Relaxed structures from a DFT study of these cases:
- the reaction Hf(OtBu)4 → C16H35HfO4* + H* (by C-H scission; Hf(OtBu)4 = tetrakis(tert-butoxo)hafnium) on bare Cu(111)
- the reaction Hf(OtBu)4 → Hf(OtBu)3* + OtBu* (Hf(OtBu)4 = tetrakis(tert-butoxo)hafnium) on bare Cu(111)
- tetrakis(tert-butoxo)hafnium adsorbed on bare Cu(111)

They can include metastable forms and reference structures, such as a clean host or a free molecule. Learned potentials proposed many of the starting structures, and made any amorphous part.

A slab (C16Cu108H36HfO4), relaxed in r2SCAN+rVV10 with the first 54 atoms held:
165
Lattice="13.0813 0 0 -6.5407 11.3288 0 0 0 30" pbc="T T F"
Cu 2.907 0 6
Cu 7.267 0 6
Cu 11.628 0 6
Cu 0.727 1.259 6
Cu 5.087 1.259 6
Cu 9.448 1.259 6
Cu -1.454 2.518 6
Cu 2.907 2.518 6
Cu 7.267 2.518 6
Cu 0.727 3.776 6
Cu 5.087 3.776 6
Cu 9.448 3.776 6
Cu -1.454 5.035 6
Cu 2.907 5.035 6
Cu 7.267 5.035 6
Cu -3.634 6.294 6
Cu 0.727 6.294 6
Cu 5.087 6.294 6
Cu -1.454 7.552 6
Cu 2.907 7.552 6
Cu 7.267 7.552 6
Cu -3.634 8.811 6
Cu 0.727 8.811 6
Cu 5.087 8.811 6
Cu -5.814 10.07 6
Cu -1.454 10.07 6
Cu 2.907 10.07 6
Cu 1.454 0 8.056
Cu 5.814 0 8.056
Cu 10.174 0 8.056
Cu -0.727 1.259 8.056
Cu 3.634 1.259 8.056
Cu 7.994 1.259 8.056
Cu 1.454 2.518 8.056
Cu 5.814 2.518 8.056
Cu 10.174 2.518 8.056
Cu -0.727 3.776 8.056
Cu 3.634 3.776 8.056
Cu 7.994 3.776 8.056
Cu -2.907 5.035 8.056
Cu 1.454 5.035 8.056
Cu 5.814 5.035 8.056
Cu -0.727 6.294 8.056
Cu 3.634 6.294 8.056
Cu 7.994 6.294 8.056
Cu -2.907 7.552 8.056
Cu 1.454 7.552 8.056
Cu 5.814 7.552 8.056
Cu -5.087 8.811 8.056
Cu -0.727 8.811 8.056
Cu 3.634 8.811 8.056
Cu -2.907 10.07 8.056
Cu 1.454 10.07 8.056
Cu 5.814 10.07 8.056
Cu 0 0.002 10.093
Cu 4.356 0.004 10.089
Cu 8.734 0.022 10.142
Cu 2.18 1.26 10.098
Cu 6.537 1.263 10.094
Cu 10.876 1.255 10.125
Cu -0.004 2.51 10.087
Cu 4.356 2.523 10.092
Cu 8.73 2.493 10.125
Cu -2.171 3.792 10.111
Cu 2.174 3.776 10.095
Cu 6.543 3.777 10.093
Cu -0.029 5.024 10.143
Cu 4.365 5.034 10.093
Cu 8.717 5.027 10.087
Cu -2.174 6.263 10.143
Cu 2.179 6.285 10.086
Cu 6.542 6.293 10.098
Cu -4.357 7.546 10.095
Cu -0.005 7.543 10.083
Cu 4.366 7.55 10.09
Cu -2.186 8.806 10.085
Cu 2.184 8.811 10.082
Cu 6.548 8.809 10.092
Cu -4.363 10.073 10.093
Cu -0.002 10.073 10.083
Cu 4.366 10.069 10.094
Cu 2.901 -0.001 12.135
Cu 7.244 0 12.102
Cu 0.726 1.254 12.134
Cu 5.069 1.265 12.123
Cu -1.448 2.518 12.106
Cu 2.909 2.512 12.139
Cu 7.249 2.53 12.123
Cu 0.744 3.75 12.128
Cu 5.083 3.777 12.136
Cu 9.446 3.781 12.107
Cu 2.918 5.024 12.121
Cu 7.265 5.031 12.135
Cu 0.743 6.296 12.1
Cu 5.09 6.288 12.135
Cu 9.417 6.295 12.127
Cu 2.921 7.541 12.109
Cu -1.459 7.568 12.1
Cu 7.262 7.551 12.139
Cu -3.647 8.815 12.12
Cu 0.728 8.813 12.084
Cu 5.103 8.798 12.122
Cu 2.92 10.049 12.101
Cu -5.81 10.066 12.136
Cu -1.47 10.076 12.108
Cu 5.109 11.318 12.122
Cu 9.451 1.263 12.373
Cu -1.457 5.029 12.377
H 0.767 6.556 14.155
H -1.267 7.723 14.158
H 2.727 9.901 14.158
H 0.692 11.061 14.156
O 9.499 1.343 14.425
O -1.5 4.952 14.428
H -0.04 0.208 14.807
H 1.261 2.474 14.814
Hf 10.541 3.147 14.76
H 6.742 3.826 14.809
H 8.041 6.092 14.812
C 7.442 0.252 15.107
H 6.968 1.231 15.069
H 1.031 5.062 15.074
C 0.558 6.042 15.108
H -2.69 7.186 15.072
C -1.606 7.278 15.109
C 3.065 10.346 15.109
H 4.15 10.437 15.072
C 8.942 0.368 15.335
C -0.942 5.927 15.338
O -1.153 2.347 15.812
O 9.154 3.948 15.813
C 0.004 0.248 15.9
C 1.242 2.416 15.907
C 6.758 3.881 15.903
C 7.998 6.047 15.906
H 1.03 6.644 15.889
H -1.331 7.989 15.893
H 2.789 9.635 15.893
H 0.429 10.982 15.89
H 2.135 1.879 16.234
H 5.865 4.418 16.229
H 7.081 6.544 16.231
H -5.618 11.08 16.222
H 6.714 2.869 16.307
H 1.284 3.427 16.314
H 8.847 6.597 16.314
H 5.697 11.024 16.307
C -0.019 1.697 16.375
C 8.019 4.597 16.376
C 9.197 0.818 16.775
C -1.198 5.48 16.778
H 10.266 0.912 16.962
H 8.73 1.784 16.961
H -0.734 4.513 16.964
H -2.267 5.39 16.965
H 8.782 0.088 17.472
H -0.78 6.209 17.474
C -0.124 1.753 17.897
C 8.121 4.536 17.898
H 12.053 1.248 18.241
H -0.15 2.786 18.246
H 8.147 3.502 18.244
H 9.025 5.039 18.246
H 0.738 1.259 18.351
H 7.259 5.028 18.352

A slab (C16Cu108H36HfO4), relaxed in r2SCAN+rVV10 with the first 54 atoms held:
165
Lattice="13.0813 0 0 -6.5407 11.3288 0 0 0 30" pbc="T T F"
Cu 2.907 0 6
Cu 7.267 0 6
Cu 11.628 0 6
Cu 0.727 1.259 6
Cu 5.087 1.259 6
Cu 9.448 1.259 6
Cu -1.454 2.518 6
Cu 2.907 2.518 6
Cu 7.267 2.518 6
Cu 0.727 3.776 6
Cu 5.087 3.776 6
Cu 9.448 3.776 6
Cu -1.454 5.035 6
Cu 2.907 5.035 6
Cu 7.267 5.035 6
Cu -3.634 6.294 6
Cu 0.727 6.294 6
Cu 5.087 6.294 6
Cu -1.454 7.552 6
Cu 2.907 7.552 6
Cu 7.267 7.552 6
Cu -3.634 8.811 6
Cu 0.727 8.811 6
Cu 5.087 8.811 6
Cu -5.814 10.07 6
Cu -1.454 10.07 6
Cu 2.907 10.07 6
Cu 1.454 0 8.056
Cu 5.814 0 8.056
Cu 10.174 0 8.056
Cu -0.727 1.259 8.056
Cu 3.634 1.259 8.056
Cu 7.994 1.259 8.056
Cu 1.454 2.518 8.056
Cu 5.814 2.518 8.056
Cu 10.174 2.518 8.056
Cu -0.727 3.776 8.056
Cu 3.634 3.776 8.056
Cu 7.994 3.776 8.056
Cu -2.907 5.035 8.056
Cu 1.454 5.035 8.056
Cu 5.814 5.035 8.056
Cu -0.727 6.294 8.056
Cu 3.634 6.294 8.056
Cu 7.994 6.294 8.056
Cu -2.907 7.552 8.056
Cu 1.454 7.552 8.056
Cu 5.814 7.552 8.056
Cu -5.087 8.811 8.056
Cu -0.727 8.811 8.056
Cu 3.634 8.811 8.056
Cu -2.907 10.07 8.056
Cu 1.454 10.07 8.056
Cu 5.814 10.07 8.056
Cu 2.18 1.257 10.096
Cu 6.538 1.257 10.096
Cu 10.902 1.257 10.102
Cu 0.001 2.516 10.1
Cu 4.358 2.517 10.099
Cu 8.721 2.517 10.096
Cu -2.179 3.775 10.098
Cu 2.18 3.776 10.099
Cu 6.539 3.776 10.105
Cu 0 5.033 10.099
Cu 4.359 5.034 10.102
Cu 8.719 5.035 10.1
Cu -2.181 6.291 10.096
Cu 2.179 6.293 10.099
Cu 6.54 6.293 10.102
Cu -0.002 7.55 10.1
Cu 4.359 7.553 10.096
Cu 8.719 7.551 10.099
Cu -2.183 8.808 10.099
Cu 2.178 8.808 10.099
Cu 6.54 8.81 10.098
Cu -4.362 10.067 10.099
Cu -0.002 10.067 10.102
Cu 4.362 10.069 10.099
Cu -6.54 11.327 10.1
Cu -2.183 11.326 10.098
Cu 2.18 11.325 10.095
Cu 7.268 0.001 12.128
Cu 0.726 1.256 12.136
Cu 5.084 1.255 12.126
Cu 9.443 1.256 12.128
Cu -1.45 2.519 12.133
Cu 2.899 2.513 12.134
Cu 7.269 2.51 12.134
Cu 0.726 3.775 12.138
Cu 5.081 3.773 12.138
Cu 9.448 3.775 12.127
Cu -1.453 5.037 12.135
Cu 2.902 5.034 12.136
Cu 7.268 5.035 12.139
Cu -3.631 6.295 12.135
Cu 0.726 6.29 12.138
Cu 5.083 6.295 12.132
Cu -1.457 7.548 12.135
Cu 2.907 7.548 12.137
Cu 7.266 7.553 12.136
Cu -3.638 8.808 12.137
Cu 0.725 8.805 12.137
Cu 5.087 8.806 12.136
Cu -1.462 10.065 12.132
Cu 2.907 10.066 12.126
Cu 7.266 10.066 12.139
Cu -3.641 11.327 12.134
Cu 5.089 11.324 12.136
H 5.39 3.194 14.539
H 7.56 4.498 14.554
H 5.578 0.029 14.746
H 10.156 2.615 14.737
H 1.172 10.002 14.705
H 10.235 0.091 14.751
H 12.002 0.105 14.928
H -1.159 2.702 14.904
H 0.279 8.484 14.936
H -1.913 9.868 14.933
H 4.501 4.61 15.148
H 6.714 5.94 15.158
C 5.074 3.728 15.446
C 11.054 0.125 15.477
C 10.98 2.636 15.459
C 7.225 5.022 15.459
C 0.753 9.323 15.456
C -1.377 10.654 15.476
H 4.424 3.059 16.015
H 8.113 5.285 16.038
H 10.875 3.536 16.069
H 1.577 8.937 16.062
H 4.454 10.559 16.101
H -2.092 11.193 16.101
C 10.938 1.385 16.331
C 6.305 4.108 16.263
C -0.253 10.07 16.328
O 7.015 2.925 16.56
H -0.053 1.444 16.907
O 9.695 1.352 16.996
H -1.358 8.312 16.955
O 0.42 11.135 16.96
C 12.045 1.425 17.381
H 5.343 5.701 17.381
C -0.818 9.148 17.404
Hf 7.835 1.441 17.464
C 5.894 4.778 17.572
H 11.983 0.545 18.024
H -1.142 2.316 18.003
H -0.008 8.751 18.019
H -1.503 9.702 18.048
H 5.26 4.105 18.153
H 6.779 5.015 18.166
O 7.671 1.691 19.358
H 10.019 1.963 20.507
H 9.516 0.27 20.623
C 7.892 1.687 20.754
H 8.318 3.804 20.805
C 9.338 1.274 21.011
H 6.61 3.4 21.039
H 0.549 11.024 20.968
H 5.894 0.984 21.172
C 7.632 3.097 21.275
C 6.923 0.691 21.383
H 9.565 1.279 22.079
H 7.768 3.146 22.357
H 7.057 0.644 22.466

A slab (C16Cu108H36HfO4), relaxed in r2SCAN+rVV10 with the first 54 atoms held:
165
Lattice="13.0813 0 0 -6.5407 11.3288 0 0 0 30" pbc="T T F"
Cu 2.907 0 6
Cu 7.267 0 6
Cu 11.628 0 6
Cu 0.727 1.259 6
Cu 5.087 1.259 6
Cu 9.448 1.259 6
Cu -1.454 2.518 6
Cu 2.907 2.518 6
Cu 7.267 2.518 6
Cu 0.727 3.776 6
Cu 5.087 3.776 6
Cu 9.448 3.776 6
Cu -1.454 5.035 6
Cu 2.907 5.035 6
Cu 7.267 5.035 6
Cu -3.634 6.294 6
Cu 0.727 6.294 6
Cu 5.087 6.294 6
Cu -1.454 7.552 6
Cu 2.907 7.552 6
Cu 7.267 7.552 6
Cu -3.634 8.811 6
Cu 0.727 8.811 6
Cu 5.087 8.811 6
Cu -5.814 10.07 6
Cu -1.454 10.07 6
Cu 2.907 10.07 6
Cu 1.454 0 8.056
Cu 5.814 0 8.056
Cu 10.174 0 8.056
Cu -0.727 1.259 8.056
Cu 3.634 1.259 8.056
Cu 7.994 1.259 8.056
Cu 1.454 2.518 8.056
Cu 5.814 2.518 8.056
Cu 10.174 2.518 8.056
Cu -0.727 3.776 8.056
Cu 3.634 3.776 8.056
Cu 7.994 3.776 8.056
Cu -2.907 5.035 8.056
Cu 1.454 5.035 8.056
Cu 5.814 5.035 8.056
Cu -0.727 6.294 8.056
Cu 3.634 6.294 8.056
Cu 7.994 6.294 8.056
Cu -2.907 7.552 8.056
Cu 1.454 7.552 8.056
Cu 5.814 7.552 8.056
Cu -5.087 8.811 8.056
Cu -0.727 8.811 8.056
Cu 3.634 8.811 8.056
Cu -2.907 10.07 8.056
Cu 1.454 10.07 8.056
Cu 5.814 10.07 8.056
Cu -0.003 0.004 10.092
Cu 4.359 0.003 10.083
Cu 8.727 0 10.094
Cu 2.175 1.263 10.089
Cu 6.553 1.281 10.142
Cu 10.901 1.261 10.093
Cu -0.001 2.519 10.098
Cu 4.357 2.522 10.094
Cu 8.696 2.513 10.126
Cu 2.175 3.782 10.093
Cu 6.549 3.752 10.125
Cu 10.897 3.769 10.088
Cu -0.007 5.035 10.095
Cu 4.362 5.035 10.093
Cu 8.73 5.05 10.111
Cu -2.21 6.283 10.144
Cu 2.184 6.293 10.093
Cu 6.537 6.286 10.087
Cu -0.002 7.544 10.086
Cu 8.726 7.522 10.143
Cu 4.362 7.552 10.098
Cu -2.186 8.801 10.083
Cu 2.186 8.809 10.089
Cu 6.544 8.805 10.095
Cu -4.367 10.065 10.085
Cu 0.004 10.069 10.082
Cu 4.368 10.069 10.092
Cu 2.89 0.007 12.108
Cu 9.469 1.25 12.124
Cu 0.72 1.259 12.136
Cu 5.063 1.259 12.103
Cu 2.889 2.524 12.122
Cu 11.626 2.514 12.136
Cu 0.728 3.771 12.14
Cu 5.068 3.789 12.123
Cu 9.453 3.778 12.108
Cu -1.437 5.009 12.129
Cu 2.902 5.036 12.137
Cu 7.266 5.039 12.107
Cu 0.737 6.283 12.121
Cu 5.085 6.29 12.135
Cu 2.91 7.546 12.136
Cu -1.436 7.555 12.101
Cu 7.236 7.554 12.126
Cu -3.64 8.828 12.098
Cu 0.741 8.8 12.108
Cu 5.082 8.81 12.139
Cu -1.452 10.072 12.084
Cu 2.922 10.057 12.122
Cu 7.252 10.074 12.119
Cu 0.74 11.308 12.1
Cu 5.09 11.326 12.137
Cu 7.271 2.522 12.373
Cu 9.444 6.289 12.376
H 5.064 0.983 14.145
H -1.428 7.829 14.153
H -3.476 8.984 14.151
H 0.574 11.159 14.158
O 7.316 2.604 14.425
O 9.401 6.212 14.427
Hf 8.358 4.408 14.759
H 4.542 5.073 14.839
H 5.816 7.351 14.837
H 10.896 1.473 14.854
H -0.913 3.753 14.865
C 7.442 0.28 15.111
H 8.526 0.383 15.081
C 5.266 1.494 15.102
H 4.78 2.468 15.075
H -1.151 6.348 15.091
C -1.635 7.323 15.111
H 8.187 8.436 15.066
C -3.811 8.538 15.103
C 6.765 1.624 15.334
C -3.135 7.195 15.336
O 9.74 3.61 15.817
O 6.968 5.212 15.802
H 4.802 0.88 15.878
C 10.914 1.523 15.948
C 4.575 5.121 15.932
C 5.794 7.299 15.93
H -1.173 7.939 15.886
H -3.543 9.254 15.885
H 0.628 10.896 15.893
C -0.949 3.701 15.958
H 10.062 0.967 16.339
H 11.828 1.038 16.296
H -0.058 3.171 16.302
H 4.545 4.107 16.33
H 3.682 5.65 16.275
H 4.879 7.784 16.276
H 6.645 7.854 16.326
C 10.869 2.976 16.409
H -0.919 4.714 16.36
C 5.836 5.845 16.389
C 7.01 2.075 16.774
C -3.39 6.75 16.777
H 8.077 2.173 16.966
H 6.539 3.039 16.957
H -2.918 5.787 16.967
H 8.623 6.651 16.961
H 6.594 1.344 17.47
H -2.98 7.485 17.471
C 10.731 3.045 17.929
C 5.967 5.774 17.91
H 6.019 4.738 18.246
H 6.869 6.29 18.245
H 9.825 2.536 18.259
H 10.687 4.082 18.267
H 11.588 2.565 18.406
H 5.105 6.247 18.384

A slab (C16Cu108H36HfO4), relaxed in r2SCAN+rVV10 with the first 54 atoms held:
165
Lattice="13.0813 0 0 -6.5407 11.3288 0 0 0 30" pbc="T T F"
Cu 2.907 0 6
Cu 7.267 0 6
Cu 11.628 0 6
Cu 0.727 1.259 6
Cu 5.087 1.259 6
Cu 9.448 1.259 6
Cu -1.454 2.518 6
Cu 2.907 2.518 6
Cu 7.267 2.518 6
Cu 0.727 3.776 6
Cu 5.087 3.776 6
Cu 9.448 3.776 6
Cu -1.454 5.035 6
Cu 2.907 5.035 6
Cu 7.267 5.035 6
Cu -3.634 6.294 6
Cu 0.727 6.294 6
Cu 5.087 6.294 6
Cu -1.454 7.552 6
Cu 2.907 7.552 6
Cu 7.267 7.552 6
Cu -3.634 8.811 6
Cu 0.727 8.811 6
Cu 5.087 8.811 6
Cu -5.814 10.07 6
Cu -1.454 10.07 6
Cu 2.907 10.07 6
Cu 1.454 0 8.056
Cu 5.814 0 8.056
Cu 10.174 0 8.056
Cu -0.727 1.259 8.056
Cu 3.634 1.259 8.056
Cu 7.994 1.259 8.056
Cu 1.454 2.518 8.056
Cu 5.814 2.518 8.056
Cu 10.174 2.518 8.056
Cu -0.727 3.776 8.056
Cu 3.634 3.776 8.056
Cu 7.994 3.776 8.056
Cu -2.907 5.035 8.056
Cu 1.454 5.035 8.056
Cu 5.814 5.035 8.056
Cu -0.727 6.294 8.056
Cu 3.634 6.294 8.056
Cu 7.994 6.294 8.056
Cu -2.907 7.552 8.056
Cu 1.454 7.552 8.056
Cu 5.814 7.552 8.056
Cu -5.087 8.811 8.056
Cu -0.727 8.811 8.056
Cu 3.634 8.811 8.056
Cu -2.907 10.07 8.056
Cu 1.454 10.07 8.056
Cu 5.814 10.07 8.056
Cu 2.18 1.257 10.105
Cu 6.541 1.257 10.094
Cu 10.9 1.257 10.099
Cu 0 2.517 10.099
Cu 4.36 2.516 10.101
Cu 8.719 2.517 10.099
Cu 2.181 3.775 10.099
Cu 6.541 3.775 10.098
Cu 10.901 3.775 10.104
Cu -0.001 5.035 10.098
Cu 4.36 5.032 10.098
Cu 8.72 5.034 10.101
Cu -2.181 6.293 10.101
Cu 2.18 6.291 10.094
Cu 6.539 6.292 10.098
Cu -0.001 7.551 10.098
Cu 4.36 7.55 10.101
Cu 8.72 7.552 10.094
Cu -2.181 8.811 10.098
Cu 2.179 8.809 10.101
Cu 6.539 8.808 10.099
Cu -4.36 10.068 10.098
Cu 0 10.068 10.098
Cu 4.36 10.068 10.104
Cu -2.18 11.327 10.101
Cu 2.178 11.326 10.098
Cu 6.54 11.327 10.099
Cu 11.629 0.001 12.138
Cu 0.722 1.256 12.138
Cu 5.091 1.256 12.131
Cu 9.445 1.257 12.129
Cu 2.908 2.518 12.137
Cu 7.262 2.514 12.134
Cu 11.629 2.511 12.137
Cu 0.727 3.775 12.128
Cu 5.089 3.776 12.136
Cu 9.442 3.774 12.137
Cu -1.452 5.036 12.135
Cu 2.907 5.037 12.134
Cu 7.263 5.033 12.137
Cu 0.73 6.295 12.133
Cu 5.087 6.287 12.136
Cu 9.445 6.295 12.131
Cu 2.904 7.546 12.131
Cu 7.27 7.546 12.134
Cu -1.454 7.553 12.136
Cu -3.634 8.804 12.133
Cu 0.723 8.808 12.136
Cu 5.088 8.805 12.136
Cu -1.451 10.065 12.135
Cu 2.901 10.067 12.136
Cu 7.267 10.066 12.129
Cu -3.633 11.322 12.136
Cu 0.721 11.327 12.134
H 2.429 2.463 14.489
H 9.727 3.378 14.498
H -1.14 4.62 14.479
H 5.285 9.181 14.485
H 3.122 10.507 14.495
H -4.07 11.254 14.495
H 4.01 2.519 15.299
H 8.954 4.734 15.348
H -1.877 5.994 15.332
H 4.483 7.826 15.31
H 2.283 9.177 15.322
H -2.484 11.27 15.296
C 2.931 2.463 15.465
C 9.513 3.805 15.487
C -1.378 5.032 15.469
C 5.019 8.765 15.467
C 2.879 10.079 15.477
C -3.563 11.281 15.469
H 8.888 3.09 16.026
H 2.606 3.356 16.003
H -0.433 5.193 15.994
H 5.95 8.561 16
H -3.846 10.377 16.013
H 2.279 10.815 16.017
C 2.543 1.201 16.229
C -2.257 4.043 16.228
C 4.171 9.779 16.229
O -1.569 2.816 16.308
O 4.907 10.976 16.334
O 1.14 1.174 16.351
Hf -0.694 1.217 16.928
C 3.155 1.214 17.629
H 4.246 1.226 17.579
C -2.528 4.547 17.644
H -3.057 5.503 17.625
H 3.293 8.34 17.599
C 3.866 9.269 17.636
H 2.841 0.327 18.182
H 2.821 2.1 18.174
H 9.946 3.822 18.189
H -1.585 4.681 18.179
H 4.797 9.084 18.176
H 3.288 10.015 18.186
O -0.715 1.24 18.837
C -0.708 1.226 20.249
H 5.969 10.402 20.327
H -5.546 11.231 20.332
H 10.376 0.413 20.351
H 10.444 2.184 20.368
H 1.09 2.416 20.356
H -0.41 3.36 20.367
C 10.927 1.275 20.731
C 0.066 2.448 20.732
C 6.512 11.268 20.709
H 10.878 1.267 21.822
H 0.097 2.485 21.823
H 6.54 11.209 21.799

A slab (C16Cu108H36HfO4), relaxed in r2SCAN+rVV10 with the first 54 atoms held:
165
Lattice="13.0813 0 0 -6.5407 11.3288 0 0 0 30" pbc="T T F"
Cu 2.907 0 6
Cu 7.267 0 6
Cu 11.628 0 6
Cu 0.727 1.259 6
Cu 5.087 1.259 6
Cu 9.448 1.259 6
Cu -1.454 2.518 6
Cu 2.907 2.518 6
Cu 7.267 2.518 6
Cu 0.727 3.776 6
Cu 5.087 3.776 6
Cu 9.448 3.776 6
Cu -1.454 5.035 6
Cu 2.907 5.035 6
Cu 7.267 5.035 6
Cu -3.634 6.294 6
Cu 0.727 6.294 6
Cu 5.087 6.294 6
Cu -1.454 7.552 6
Cu 2.907 7.552 6
Cu 7.267 7.552 6
Cu -3.634 8.811 6
Cu 0.727 8.811 6
Cu 5.087 8.811 6
Cu -5.814 10.07 6
Cu -1.454 10.07 6
Cu 2.907 10.07 6
Cu 1.454 0 8.056
Cu 5.814 0 8.056
Cu 10.174 0 8.056
Cu -0.727 1.259 8.056
Cu 3.634 1.259 8.056
Cu 7.994 1.259 8.056
Cu 1.454 2.518 8.056
Cu 5.814 2.518 8.056
Cu 10.174 2.518 8.056
Cu -0.727 3.776 8.056
Cu 3.634 3.776 8.056
Cu 7.994 3.776 8.056
Cu -2.907 5.035 8.056
Cu 1.454 5.035 8.056
Cu 5.814 5.035 8.056
Cu -0.727 6.294 8.056
Cu 3.634 6.294 8.056
Cu 7.994 6.294 8.056
Cu -2.907 7.552 8.056
Cu 1.454 7.552 8.056
Cu 5.814 7.552 8.056
Cu -5.087 8.811 8.056
Cu -0.727 8.811 8.056
Cu 3.634 8.811 8.056
Cu -2.907 10.07 8.056
Cu 1.454 10.07 8.056
Cu 5.814 10.07 8.056
Cu 4.362 0 10.093
Cu 13.078 -0.001 10.097
Cu 2.178 1.258 10.097
Cu 6.538 1.281 10.095
Cu 10.896 1.257 10.101
Cu 0.003 2.515 10.091
Cu 4.357 2.511 10.101
Cu 8.695 2.505 10.146
Cu 6.553 3.744 10.146
Cu 2.18 3.775 10.093
Cu 10.898 3.767 10.087
Cu 0.005 5.037 10.087
Cu 4.369 5.031 10.089
Cu 8.719 5.029 10.088
Cu -2.176 6.293 10.088
Cu 2.187 6.294 10.089
Cu 6.539 6.291 10.091
Cu 0.012 7.577 10.144
Cu 4.358 7.558 10.088
Cu 8.716 7.553 10.088
Cu -2.184 8.814 10.104
Cu 2.15 8.817 10.15
Cu 6.539 8.813 10.095
Cu -0.005 10.043 10.092
Cu -4.365 10.072 10.093
Cu 4.355 10.066 10.1
Cu 2.191 11.326 10.064
Cu 0.735 11.328 12.01
Cu 5.082 1.242 12.142
Cu 9.465 1.227 12.142
Cu 0.727 1.257 12.138
Cu -1.444 2.509 12.121
Cu 2.903 2.51 12.134
Cu 0.73 3.766 12.13
Cu 5.067 3.769 12.121
Cu 9.465 3.783 12.107
Cu -1.442 5.028 12.105
Cu 2.914 5.025 12.122
Cu 7.262 5.042 12.105
Cu 0.741 6.282 12.104
Cu 5.083 6.296 12.121
Cu 9.439 6.301 12.106
Cu -1.474 7.548 12.114
Cu 2.924 7.55 12.118
Cu 7.263 7.558 12.131
Cu -3.648 8.817 12.124
Cu 5.088 8.812 12.131
Cu -1.467 10.091 12.135
Cu 7.265 10.069 12.138
Cu -3.646 11.327 12.135
Cu 5.102 11.325 12.141
Cu 2.916 10.09 12.151
Cu 7.273 2.484 12.371
Cu 0.72 8.841 12.371
H 9.297 4.183 14.178
H 7.034 4.844 14.207
H 0.974 6.478 14.207
H -1.286 7.138 14.191
O 7.459 2.105 14.397
O 0.55 9.22 14.396
H 11.219 0.593 14.713
H 4.021 1.958 14.73
H 4.008 9.381 14.721
H -3.209 10.747 14.71
Hf 0.739 11.326 14.682
H 9.89 2.749 15.041
C 9.221 3.604 15.114
H 2.222 7.321 15.134
C -1.204 7.718 15.125
H -1.874 8.573 15.057
H 5.795 4.007 15.151
C 6.836 4.328 15.16
C 1.181 6.998 15.156
C 7.785 3.152 15.342
C 0.232 8.173 15.344
O 5.645 0.151 15.681
O 2.371 11.171 15.684
C 11.209 0.529 15.807
C 3.987 1.886 15.823
C 4.039 9.445 15.814
C -3.196 10.806 15.804
H 9.563 4.265 15.914
H -1.539 7.057 15.93
H 6.978 5.068 15.951
H 1.049 6.26 15.951
H 12.206 0.232 16.138
H 2.969 2.112 16.147
H 5.057 9.22 16.14
H -4.191 11.107 16.138
H 10.995 1.519 16.212
H 4.654 2.64 16.24
H 3.372 8.687 16.224
H -2.988 9.813 16.205
C 4.391 0.485 16.269
C 3.628 10.842 16.269
C 7.645 2.616 16.768
C 0.381 8.71 16.768
H 8.331 1.787 16.937
H 6.629 2.268 16.944
H 1.398 9.06 16.936
H -0.304 9.539 16.94
H 7.869 3.407 17.486
H 0.164 7.92 17.488
C 4.527 0.424 17.79
C 3.493 10.894 17.79
H 9.786 0.575 18.119
H 5.317 1.092 18.137
H 2.711 10.216 18.136
H -1.776 10.738 18.114
H 3.591 0.722 18.265
H 4.434 10.603 18.262
